Relaxed structures from a DFT study of an O vacancy near the interface of SiO2 on the polar faces of 4H-SiC

They can include metastable forms and reference structures, such as a clean host or a free molecule. Learned potentials proposed many of the starting structures, and made any amorphous part.

A periodic cell (C91H8O62Si120, charge +1, net moment 1 μB), relaxed in r2SCAN:
281
Lattice="11.0972 0 0 -0.4268 11.089 0 -0.8096 0.6209 25.9901" pbc="T T T"
C 4.046 4.622 0.519
C 3.171 7.637 0.626
C 10.818 0.105 0.742
C 7.934 1.05 0.709
C 4.865 1.641 0.686
C 0.968 5.307 0.733
C 6.138 6.86 0.706
C 8.223 9.044 0.661
C 1.851 2.388 0.784
C 9.994 3.056 0.768
C 7.01 3.891 0.767
C 9.172 6.067 0.795
C 0.155 8.283 0.791
C 2.286 10.545 0.768
C 5.285 9.827 0.874
Si 2.742 5.846 1.185
Si 6.569 2.179 1.338
Si 3.58 2.907 1.286
Si 5.722 5.123 1.31
Si 7.842 7.326 1.339
Si 7.025 10.337 1.309
Si 1.416 0.665 1.389
Si 0.578 3.587 1.396
Si 8.719 4.319 1.381
Si -0.244 6.581 1.437
Si 4.874 8.081 1.376
Si 1.86 8.808 1.354
Si 9.949 9.497 1.359
Si 3.996 11.048 1.408
Si 9.605 1.372 1.481
C 2.74 5.846 3.128
C 6.574 2.148 3.224
C 3.595 2.902 3.187
C 5.713 5.109 3.198
C 7.863 7.321 3.22
C 4.863 8.066 3.237
C 1.888 8.8 3.229
C 9.977 9.519 3.242
C 7.023 10.316 3.208
C 1.445 0.665 3.259
C 9.583 1.389 3.316
C 0.597 3.614 3.266
C 8.718 4.357 3.252
C -0.237 6.571 3.285
C 4.007 11.037 3.264
Si 2.318 4.13 3.837
Si 4.435 6.335 3.842
Si 6.583 8.569 3.848
Si 6.154 0.432 3.873
Si 3.158 1.18 3.877
Si 0.188 1.899 3.922
Si 8.281 2.633 3.886
Si 5.295 3.385 3.852
Si 10.425 4.845 3.897
Si 7.426 5.595 3.854
Si 1.479 7.069 3.858
Si 9.567 7.804 3.887
Si 3.587 9.303 3.882
Si 0.596 10.023 3.88
Si 8.716 10.755 3.904
C 5.302 3.379 5.745
C 2.329 4.128 5.738
C 7.431 5.597 5.741
C 4.442 6.34 5.735
C 1.482 7.072 5.747
C 6.581 8.564 5.738
C 6.157 0.417 5.756
C 3.168 1.173 5.767
C 0.187 1.898 5.791
C 8.284 2.631 5.763
C 10.429 4.85 5.769
C 9.573 7.808 5.765
C 3.595 9.301 5.765
C 0.608 10.027 5.77
C 8.716 10.756 5.778
Si 1.466 0.668 6.409
Si 9.567 1.397 6.391
Si 6.576 2.138 6.384
Si 3.601 2.894 6.394
Si 0.626 3.63 6.387
Si 8.716 4.361 6.376
Si 5.721 5.109 6.368
Si 2.751 5.844 6.392
Si -0.229 6.578 6.376
Si 7.856 7.326 6.369
Si 4.875 8.065 6.38
Si 1.894 8.796 6.396
Si 9.999 9.531 6.404
Si 7.006 10.278 6.401
Si 4.025 11.026 6.399
C 8.723 4.358 8.249
C 5.721 5.111 8.246
C -0.219 6.583 8.247
C 7.857 7.332 8.239
C 1.471 0.671 8.292
C 9.569 1.393 8.258
C 6.575 2.128 8.261
C 3.607 2.888 8.286
C 0.637 3.63 8.26
C 2.753 5.843 8.282
C 4.881 8.064 8.268
C 1.899 8.797 8.28
C 10.004 9.536 8.282
C 7.008 10.28 8.286
C 4.029 11.021 8.288
Si 6.988 3.858 8.845
Si 9.157 6.115 8.834
Si 7.868 0.918 8.921
Si 4.878 1.653 8.943
Si 1.903 2.403 8.928
Si 10.032 3.108 8.856
Si 4.028 4.61 8.925
Si 1.047 5.349 8.918
Si 6.161 6.83 8.895
Si 3.183 7.566 8.922
Si 0.19 8.301 8.907
Si 8.29 9.046 8.91
Si 5.304 9.784 8.927
Si 2.326 10.524 8.919
Si -0.672 11.267 8.912
C 10.049 3.097 10.713
C 6.984 3.848 10.693
C 9.161 6.12 10.681
C 7.875 0.921 10.826
C 1.906 2.412 10.829
C 4.037 4.611 10.828
C 1.051 5.347 10.825
C 6.168 6.827 10.787
C 3.193 7.567 10.824
C 0.19 8.296 10.793
C 8.292 9.046 10.802
C 5.309 9.783 10.827
C 2.327 10.525 10.803
C -0.671 11.275 10.8
C 4.88 1.652 10.867
Si 8.731 4.356 11.112
Si 1.472 0.677 11.407
Si 5.771 5.091 11.398
Si -0.259 6.564 11.409
Si 7.881 7.299 11.399
Si 1.895 8.799 11.419
Si 10.01 9.543 11.403
Si 9.584 1.427 11.455
Si 6.606 2.162 11.457
Si 3.601 2.902 11.502
Si 0.603 3.626 11.459
Si 2.765 5.845 11.467
Si 4.905 8.056 11.465
Si 7.018 10.281 11.45
Si 4.024 11 11.48
C 8.741 4.34 12.835
C 1.48 0.679 13.26
C 5.82 5.076 13.277
C -0.283 6.537 13.311
C 7.904 7.271 13.296
C 1.882 8.796 13.29
C 10.016 9.559 13.27
C 7.021 10.282 13.34
C 9.584 1.454 13.427
C 6.624 2.172 13.388
C 0.569 3.631 13.408
C 2.789 5.859 13.378
C 4.929 8.047 13.399
C 4.027 10.981 13.4
C 3.588 2.919 13.459
Si 7.639 5.438 13.811
Si 8.358 2.879 13.89
Si 10.198 4.795 13.862
Si 4.567 6.293 13.94
Si 1.424 7.076 13.909
Si 9.598 7.818 13.865
Si 0.621 10.045 13.875
Si 8.732 10.781 13.937
Si 6.171 0.43 13.984
Si 3.169 1.147 13.957
Si 0.225 1.88 13.974
Si 5.354 3.406 13.966
Si 2.255 4.188 14.047
Si 6.665 8.527 13.972
Si 3.571 9.213 14.005
C 8.723 4.406 15.159
H 1.258 7.161 15.356
O 9.536 7.959 15.497
O 0.673 10.218 15.518
O 6.044 0.455 15.606
O 2.963 1.036 15.59
O 0.425 1.677 15.631
O 5.529 3.598 15.599
O 4.834 6.145 15.572
O 6.985 8.571 15.607
O 3.383 8.918 15.614
O 8.733 10.532 15.572
O 2.019 4.444 15.672
Si 8.482 9.022 16.143
Si 1.522 0.561 16.183
H 8.705 4.448 16.245
Si 5.223 4.884 16.534
H 10.429 1.785 17.041
Si 2.447 5.104 17.096
O 2.502 6.715 17.062
Si 3.126 8.212 17.055
Si 6.253 0.736 17.171
O 7.456 1.804 17.327
O 3.921 4.532 17.424
O 6.314 5.217 17.677
O 8.738 8.986 17.715
O 1.6 0.43 17.781
O 4.56 8.179 17.784
O 4.928 1.371 17.877
O 10.046 1.568 17.904
O 2.098 9.09 17.926
O 6.145 10.384 17.861
O 1.563 4.588 18.349
Si 8.646 2.192 18.352
O 8.779 3.813 18.494
Si 5.599 9.063 18.627
O 8.98 6.526 18.702
Si 1.442 10.272 18.787
Si 8.383 8.013 18.949
O 6.772 8.044 19.062
Si 4.615 2.161 19.262
O 3.067 2.611 19.341
Si 5.939 4.976 19.277
O 5.586 3.41 19.49
Si 8.755 5.109 19.466
O 0.066 9.805 19.463
Si 1.967 3.729 19.672
H 4.868 5.85 19.746
O 8.249 1.498 19.767
O 4.865 9.571 19.971
O 2.437 10.662 20.007
O 7.288 5.223 20.143
O 0.612 3.036 20.215
O 8.986 8.648 20.303
O 4.917 1.109 20.47
O 9.885 4.937 20.608
Si 3.929 10.696 20.605
Si -0.936 9.672 20.709
O 2.512 4.694 20.9
Si 8.894 1.194 21.219
O 9.585 11.105 21.155
Si -0.434 3.684 21.274
O 9.631 2.554 21.727
O 1.165 6.769 21.783
O -0.172 9.048 21.996
Si 1.718 5.296 22.179
O 3.943 10.326 22.188
O 0.46 4.302 22.497
Si 0.255 7.702 22.731
O 10.054 6.851 23.225
O 2.549 5.537 23.555
Si 4.351 10.778 23.635
O 4.765 1.243 23.955
O 1.208 8.153 23.998
O 8.893 4.471 24.079
O 4.143 3.668 24.226
O 5.823 10.439 24.189
O 9.82 2.042 24.32
O 5.047 5.998 24.315
O 6.711 8.189 24.281
O 4.014 8.299 24.262
O 8.492 10.513 24.264
O 2.675 10.292 24.41
O -0.048 11.062 24.361
O 2.351 1.718 24.456
Si 9.642 5.893 24.461
Si 3.68 5.147 24.638
Si 3.866 2.233 24.84
Si 5.352 7.49 24.842
Si 2.508 8.595 24.806
Si 7.171 9.698 24.789
Si 9.576 11.613 24.867
Si 8.813 3.127 25.022
Si 1.418 11.365 24.953
O 7.445 2.127 25.286
O -0.042 5.703 25.283
O 8.578 6.753 25.343
H 0.959 3.042 25.682
H 6.239 4.498 25.663
H -0.666 8.846 25.687
H 4.482 10.451 25.789

A periodic cell (C91H8O62Si120), relaxed in r2SCAN:
281
Lattice="11.0972 0 0 -0.4268 11.089 0 -0.8096 0.6209 25.9901" pbc="T T T"
C 4.043 4.623 0.515
C 3.17 7.639 0.618
C 10.821 0.101 0.74
C 7.936 1.045 0.709
C 4.867 1.641 0.687
C 0.966 5.305 0.73
C 6.136 6.859 0.705
C 8.222 9.038 0.667
C 1.851 2.386 0.783
C 9.991 3.053 0.764
C 7.009 3.889 0.766
C 9.171 6.065 0.795
C 0.156 8.282 0.793
C 2.289 10.546 0.767
C 5.283 9.825 0.877
Si 2.74 5.848 1.176
Si 6.571 2.175 1.334
Si 3.579 2.907 1.28
Si 5.72 5.121 1.302
Si 7.841 7.324 1.337
Si 1.862 8.809 1.347
Si 7.025 10.333 1.304
Si 1.415 0.661 1.382
Si 0.574 3.584 1.387
Si 8.721 4.315 1.373
Si -0.245 6.58 1.434
Si 4.871 8.079 1.37
Si 9.948 9.497 1.353
Si 3.996 11.047 1.406
Si 9.609 1.369 1.472
C 2.74 5.846 3.126
C 6.574 2.147 3.224
C 3.595 2.901 3.186
C 8.718 4.355 3.249
C 5.713 5.108 3.196
C 7.862 7.318 3.221
C 4.863 8.064 3.236
C 1.889 8.8 3.228
C 9.977 9.517 3.242
C 7.023 10.314 3.208
C 1.446 0.664 3.258
C 9.584 1.387 3.313
C 0.597 3.613 3.263
C -0.236 6.57 3.285
C 4.008 11.037 3.265
Si 5.294 3.384 3.848
Si 2.317 4.13 3.832
Si 4.435 6.334 3.837
Si 6.583 8.568 3.844
Si 6.155 0.43 3.87
Si 3.158 1.179 3.874
Si 0.188 1.897 3.917
Si 8.282 2.631 3.881
Si 10.425 4.844 3.892
Si 7.426 5.592 3.85
Si 1.48 7.068 3.854
Si 9.567 7.803 3.884
Si 3.587 9.302 3.879
Si 0.596 10.022 3.876
Si 8.716 10.753 3.9
C 5.302 3.378 5.744
C 2.329 4.127 5.737
C 7.431 5.595 5.74
C 4.442 6.339 5.733
C 1.482 7.071 5.746
C 6.58 8.563 5.737
C 6.158 0.416 5.756
C 3.168 1.172 5.766
C 0.187 1.897 5.79
C 8.284 2.63 5.762
C 10.429 4.849 5.767
C 9.573 7.807 5.765
C 3.595 9.3 5.764
C 0.609 10.026 5.769
C 8.716 10.755 5.777
Si 1.466 0.667 6.407
Si 9.567 1.396 6.388
Si 6.576 2.137 6.382
Si 3.601 2.893 6.392
Si 0.626 3.629 6.384
Si 8.716 4.36 6.374
Si 5.721 5.108 6.366
Si 2.751 5.843 6.39
Si -0.228 6.577 6.374
Si 7.856 7.325 6.366
Si 4.875 8.064 6.378
Si 1.894 8.796 6.394
Si 9.999 9.53 6.401
Si 7.007 10.277 6.399
Si 4.025 11.025 6.397
C 8.724 4.358 8.247
C 5.721 5.11 8.245
C -0.219 6.582 8.246
C 7.857 7.332 8.238
C 1.471 0.67 8.291
C 9.57 1.393 8.257
C 6.576 2.127 8.26
C 3.607 2.887 8.286
C 0.637 3.63 8.258
C 2.753 5.842 8.281
C 4.881 8.063 8.268
C 1.9 8.797 8.28
C 10.004 9.535 8.281
C 7.009 10.28 8.286
C 4.029 11.021 8.287
Si 6.988 3.858 8.845
Si 9.157 6.114 8.833
Si 7.868 0.918 8.921
Si 4.878 1.653 8.944
Si 1.904 2.403 8.928
Si 10.033 3.107 8.856
Si 4.029 4.61 8.925
Si 1.047 5.348 8.917
Si 6.161 6.83 8.894
Si 3.183 7.566 8.923
Si 0.191 8.301 8.907
Si 8.29 9.046 8.91
Si 5.304 9.784 8.928
Si 2.326 10.523 8.919
Si -0.671 11.267 8.912
C 10.049 3.096 10.713
C 6.984 3.847 10.692
C 9.162 6.12 10.679
C 7.876 0.922 10.826
C 1.906 2.412 10.828
C 4.037 4.611 10.828
C 1.051 5.346 10.824
C 6.168 6.827 10.786
C 3.193 7.567 10.823
C 0.191 8.296 10.792
C 8.292 9.046 10.801
C 5.309 9.783 10.827
C 2.328 10.525 10.802
C -0.671 11.275 10.799
C 4.88 1.652 10.867
Si 8.731 4.355 11.113
Si 1.472 0.676 11.408
Si 5.772 5.091 11.399
Si -0.258 6.563 11.41
Si 7.882 7.299 11.4
Si 1.896 8.799 11.422
Si 10.01 9.543 11.403
Si 9.584 1.426 11.459
Si 6.606 2.162 11.461
Si 3.601 2.902 11.506
Si 0.603 3.626 11.461
Si 2.766 5.845 11.469
Si 4.905 8.056 11.468
Si 7.018 10.281 11.454
Si 4.024 11 11.485
C 8.742 4.339 12.835
C 1.481 0.679 13.257
C 5.821 5.076 13.275
C -0.282 6.537 13.31
C 7.904 7.27 13.293
C 1.882 8.796 13.29
C 10.017 9.559 13.268
C 7.021 10.282 13.341
C 9.585 1.453 13.428
C 6.625 2.174 13.387
C 0.569 3.631 13.406
C 2.79 5.859 13.377
C 4.93 8.047 13.399
C 4.028 10.982 13.403
C 3.588 2.919 13.462
Si 7.64 5.437 13.813
Si 8.359 2.88 13.895
Si 10.198 4.794 13.864
Si 4.568 6.294 13.943
Si 1.425 7.076 13.911
Si 9.598 7.819 13.866
Si 0.621 10.047 13.878
Si 8.732 10.779 13.942
Si 6.172 0.433 13.995
Si 3.168 1.146 13.964
Si 0.227 1.879 13.978
Si 5.355 3.408 13.97
Si 6.667 8.527 13.975
Si 3.571 9.213 14.013
Si 2.253 4.19 14.053
C 8.723 4.406 15.161
H 1.257 7.16 15.357
O 9.537 7.957 15.494
O 0.668 10.221 15.517
O 6.05 0.468 15.611
O 2.959 1.032 15.592
O 0.433 1.681 15.627
O 5.531 3.606 15.598
O 4.84 6.148 15.568
O 6.989 8.566 15.604
O 3.378 8.914 15.615
O 8.735 10.524 15.57
O 2.009 4.453 15.671
Si 1.517 0.561 16.198
H 8.705 4.44 16.247
Si 8.484 9.017 16.155
Si 5.223 4.889 16.542
H 10.409 1.832 17.083
Si 2.438 5.107 17.105
O 2.501 6.719 17.058
Si 3.128 8.216 17.068
Si 6.287 0.749 17.184
O 7.503 1.794 17.314
O 3.914 4.535 17.413
O 6.313 5.227 17.676
O 8.744 8.975 17.718
O 4.57 8.178 17.776
O 6.152 10.376 17.84
O 1.179 11.511 17.788
O 4.957 1.387 17.879
O 10.061 1.559 17.939
O 2.102 9.096 17.933
O 1.552 4.589 18.349
Si 8.654 2.169 18.424
O 8.786 3.812 18.472
Si 5.612 9.065 18.625
O 8.987 6.522 18.701
Si 1.425 10.265 18.809
Si 8.397 8.009 18.97
O 6.779 8.043 19.058
Si 4.617 2.177 19.261
O 3.067 2.625 19.314
Si 5.961 4.988 19.286
O 5.572 3.434 19.493
Si 8.783 5.093 19.462
O 0.058 9.785 19.47
Si 1.948 3.72 19.678
H 4.897 5.876 19.748
O 8.199 1.517 19.802
O 4.857 9.579 19.951
O 2.431 10.652 20.021
O 7.311 5.225 20.142
O 0.616 3.009 20.224
O 8.994 8.643 20.316
O 4.888 1.125 20.469
O 9.92 4.921 20.588
Si 3.932 10.705 20.596
Si -0.977 9.743 20.722
O 2.496 4.697 20.896
O 9.55 11.159 21.116
Si -0.475 3.615 21.278
Si 8.628 1.127 21.402
O 9.572 2.54 21.729
O 1.148 6.768 21.785
O -0.185 9.074 21.995
Si 1.679 5.282 22.171
O 3.966 10.327 22.183
O 0.44 4.281 22.493
Si 0.24 7.724 22.711
O 10.048 6.865 23.228
O 2.531 5.527 23.547
Si 4.409 10.812 23.604
O 4.788 1.263 23.954
O 1.201 8.158 23.991
O 8.879 4.482 24.09
O 4.143 3.673 24.231
O 5.827 10.433 24.234
O 9.856 2.054 24.346
O 5.043 5.994 24.317
O 6.711 8.181 24.282
O 4.007 8.281 24.259
O 8.531 10.47 24.3
O 2.682 10.295 24.407
O -0.035 11.06 24.364
O 2.362 1.717 24.459
Si 9.642 5.898 24.453
Si 3.666 5.152 24.622
Si 3.873 2.236 24.837
Si 5.347 7.488 24.836
Si 2.505 8.604 24.788
Si 7.187 9.687 24.786
Si 1.432 11.359 24.944
Si 9.586 11.611 24.85
Si 8.811 3.121 25.003
O 7.448 2.118 25.287
O -0.043 5.698 25.283
O 8.591 6.767 25.348
H 0.958 3.037 25.681
H 6.236 4.493 25.662
H -0.665 8.846 25.688
H 4.47 10.449 25.792

A periodic cell (C91H8O62Si120, charge +2), relaxed in r2SCAN:
281
Lattice="11.0972 0 0 -0.4268 11.089 0 -0.8096 0.6209 25.9901" pbc="T T T"
C 4.048 4.62 0.525
C 3.171 7.635 0.635
C 10.813 0.108 0.733
C 7.928 1.048 0.714
C 4.861 1.639 0.687
C 0.968 5.303 0.737
C 6.137 6.86 0.711
C 8.219 9.046 0.659
C 1.849 2.387 0.786
C 9.991 3.056 0.764
C 7.008 3.889 0.772
C 9.168 6.063 0.797
C 0.152 8.282 0.791
C 2.28 10.542 0.769
C 5.282 9.825 0.875
Si 2.741 5.842 1.194
Si 6.565 2.177 1.343
Si 3.577 2.904 1.293
Si 5.724 5.122 1.321
Si 7.842 7.326 1.342
Si 7.021 10.336 1.316
Si 1.411 0.665 1.391
Si 0.576 3.584 1.4
Si 8.715 4.317 1.387
Si -0.247 6.579 1.44
Si 4.874 8.08 1.385
Si 1.856 8.806 1.36
Si 9.945 9.499 1.359
Si 3.992 11.046 1.411
Si 9.6 1.372 1.484
C 2.738 5.845 3.132
C 6.57 2.147 3.227
C 3.592 2.901 3.191
C 5.711 5.109 3.205
C 7.86 7.321 3.222
C 4.861 8.065 3.242
C 1.884 8.799 3.233
C 9.974 9.52 3.241
C 7.019 10.315 3.211
C 1.441 0.664 3.26
C 9.58 1.389 3.317
C 0.593 3.613 3.268
C 8.716 4.355 3.256
C -0.241 6.57 3.287
C 4.003 11.035 3.266
Si 2.314 4.129 3.842
Si 4.433 6.334 3.847
Si 6.15 0.431 3.877
Si 3.154 1.179 3.88
Si 0.184 1.897 3.926
Si 8.277 2.632 3.89
Si 5.291 3.384 3.858
Si 10.421 4.845 3.901
Si 7.424 5.594 3.859
Si 1.476 7.068 3.862
Si 9.564 7.804 3.889
Si 6.581 8.569 3.853
Si 3.583 9.302 3.887
Si 0.592 10.022 3.883
Si 8.713 10.754 3.907
C 5.298 3.378 5.749
C 2.324 4.127 5.742
C 7.428 5.596 5.745
C 4.439 6.34 5.739
C 6.577 8.564 5.742
C 6.152 0.416 5.76
C 3.163 1.172 5.77
C 0.183 1.897 5.795
C 8.28 2.63 5.768
C 10.425 4.85 5.773
C 1.478 7.072 5.751
C 9.57 7.808 5.768
C 3.59 9.301 5.769
C 0.604 10.027 5.773
C 8.712 10.756 5.78
Si 1.461 0.668 6.413
Si 9.563 1.396 6.394
Si 6.571 2.137 6.387
Si 3.596 2.893 6.398
Si 0.622 3.629 6.391
Si 8.712 4.36 6.379
Si 5.717 5.109 6.371
Si 2.747 5.844 6.395
Si -0.233 6.578 6.379
Si 7.852 7.326 6.371
Si 4.871 8.065 6.383
Si 1.89 8.797 6.4
Si 9.995 9.531 6.406
Si 7.002 10.278 6.403
Si 4.019 11.026 6.402
C 7.853 7.332 8.242
C 1.466 0.671 8.298
C 9.565 1.393 8.263
C 6.57 2.128 8.265
C 3.602 2.887 8.292
C 0.632 3.63 8.265
C 8.719 4.358 8.253
C 5.716 5.111 8.25
C 2.748 5.843 8.287
C -0.224 6.583 8.252
C 4.876 8.065 8.273
C 1.894 8.799 8.286
C 10 9.536 8.287
C 7.003 10.28 8.29
C 4.022 11.022 8.293
Si 6.983 3.858 8.846
Si 9.152 6.114 8.834
Si 7.863 0.918 8.921
Si 4.872 1.654 8.946
Si 1.898 2.403 8.933
Si 10.028 3.108 8.859
Si 4.023 4.61 8.927
Si 1.042 5.349 8.919
Si 6.156 6.83 8.895
Si 3.177 7.567 8.924
Si 0.186 8.302 8.91
Si 8.286 9.046 8.909
Si 5.298 9.786 8.929
Si 2.32 10.525 8.925
Si -0.676 11.267 8.917
C 10.044 3.096 10.719
C 6.979 3.848 10.697
C 9.156 6.12 10.682
C 7.869 0.922 10.83
C 1.9 2.412 10.84
C 4.031 4.61 10.835
C 1.046 5.347 10.828
C 6.162 6.827 10.789
C 3.186 7.569 10.828
C 0.185 8.298 10.8
C 8.288 9.045 10.803
C 5.302 9.787 10.833
C 2.319 10.528 10.814
C -0.676 11.275 10.809
C 4.874 1.653 10.873
Si 8.726 4.356 11.111
Si 1.464 0.679 11.421
Si 5.766 5.091 11.397
Si -0.264 6.563 11.406
Si 7.876 7.299 11.395
Si 1.889 8.801 11.425
Si 10.004 9.544 11.405
Si 7.015 10.279 11.445
Si 9.577 1.426 11.456
Si 6.6 2.163 11.456
Si 3.595 2.9 11.508
Si 0.597 3.627 11.463
Si 2.759 5.846 11.465
Si 4.899 8.058 11.46
Si 4.015 11.004 11.484
C 8.736 4.341 12.836
C 1.468 0.684 13.283
C 5.814 5.075 13.281
C -0.288 6.537 13.31
C 7.898 7.27 13.295
C 1.877 8.8 13.303
C 10.008 9.558 13.279
C 7.02 10.277 13.339
C 9.572 1.453 13.431
C 6.618 2.173 13.395
C 0.564 3.636 13.419
C 2.784 5.861 13.38
C 4.923 8.051 13.395
C 4.018 10.989 13.417
C 3.583 2.916 13.479
Si 7.634 5.439 13.808
Si 8.354 2.88 13.888
Si 10.193 4.798 13.862
Si 4.561 6.299 13.928
Si 1.417 7.076 13.906
Si 9.593 7.813 13.859
Si 0.61 10.046 13.886
Si 8.727 10.78 13.943
Si 6.174 0.424 13.961
Si 3.153 1.149 13.987
Si 0.203 1.89 13.988
Si 5.349 3.408 13.971
Si 2.253 4.19 14.046
Si 6.659 8.522 13.963
Si 3.57 9.219 14
C 8.715 4.41 15.159
H 1.244 7.16 15.352
O 9.533 7.943 15.498
O 0.641 10.222 15.539
O 6.095 0.418 15.596
O 2.918 1.037 15.636
O 5.537 3.609 15.614
O 4.84 6.173 15.567
O 6.975 8.557 15.607
O 3.412 8.947 15.624
O 8.722 10.52 15.59
O 0.362 1.695 15.651
O 2.048 4.448 15.68
Si 8.473 8.999 16.131
Si 1.447 0.586 16.177
H 8.7 4.455 16.243
Si 5.248 4.919 16.519
Si 3.114 8.237 17.043
Si 2.475 5.145 17.075
O 2.468 6.755 17.056
Si 6.294 0.609 17.152
O 7.614 1.581 17.359
O 3.956 4.607 17.442
O 6.356 5.244 17.661
O 8.729 8.939 17.717
O 1.407 0.469 17.817
O 4.52 8.144 17.829
O 5.021 1.319 17.863
O 2.078 9.156 17.885
O 6.171 10.282 17.868
O 1.617 4.632 18.352
H -0.267 1.333 18.52
O 8.792 3.726 18.477
Si 8.416 2.183 18.57
O 8.998 6.415 18.597
Si 5.596 8.986 18.659
Si 1.424 10.297 18.784
O 9.94 1.373 18.935
Si 8.388 7.896 18.892
O 6.781 7.964 19.075
Si 4.71 2.131 19.234
Si 5.988 4.951 19.247
O 3.191 2.661 19.291
O 5.742 3.347 19.382
Si 8.794 5.058 19.448
O 0.056 9.851 19.515
Si 2.11 3.788 19.643
H 4.897 5.755 19.782
O 7.945 1.605 20.036
O 4.879 9.547 19.992
O 2.458 10.704 19.96
O 7.339 5.183 20.127
O 0.77 3.034 20.157
O 9.084 8.388 20.263
O 4.957 1.093 20.455
Si 9.408 1.193 20.612
O 9.924 4.815 20.572
Si 3.942 10.689 20.607
Si -0.949 9.49 20.711
O 2.609 4.731 20.895
O 9.311 10.834 21.12
Si -0.279 3.642 21.234
O 9.932 2.334 21.587
O 1.175 6.752 21.778
O -0.173 9.004 22.023
Si 1.795 5.308 22.18
O 3.91 10.336 22.184
O 0.557 4.266 22.465
Si 0.271 7.655 22.767
O 10.063 6.802 23.216
O 2.583 5.561 23.561
Si 4.329 10.767 23.645
O 4.753 1.235 23.952
O 1.219 8.129 24.01
O 8.902 4.449 24.058
O 4.131 3.663 24.22
O 5.814 10.431 24.164
O 8.479 10.517 24.249
O 9.796 2.035 24.285
O 5.064 5.992 24.323
O 6.713 8.188 24.282
O 4.016 8.293 24.263
O -0.056 11.064 24.348
O 2.667 10.282 24.41
O 2.344 1.711 24.453
Si 9.635 5.869 24.474
Si 3.7 5.144 24.66
Si 3.86 2.228 24.844
Si 2.516 8.587 24.825
Si 7.163 9.701 24.79
Si 5.358 7.487 24.852
Si 9.565 11.613 24.86
Si 8.805 3.115 25.023
Si 1.408 11.362 24.958
O 7.439 2.119 25.287
O -0.042 5.699 25.284
O 8.565 6.729 25.339
H 0.958 3.042 25.684
H 6.239 4.496 25.668
H -0.668 8.846 25.686
H 4.485 10.449 25.789
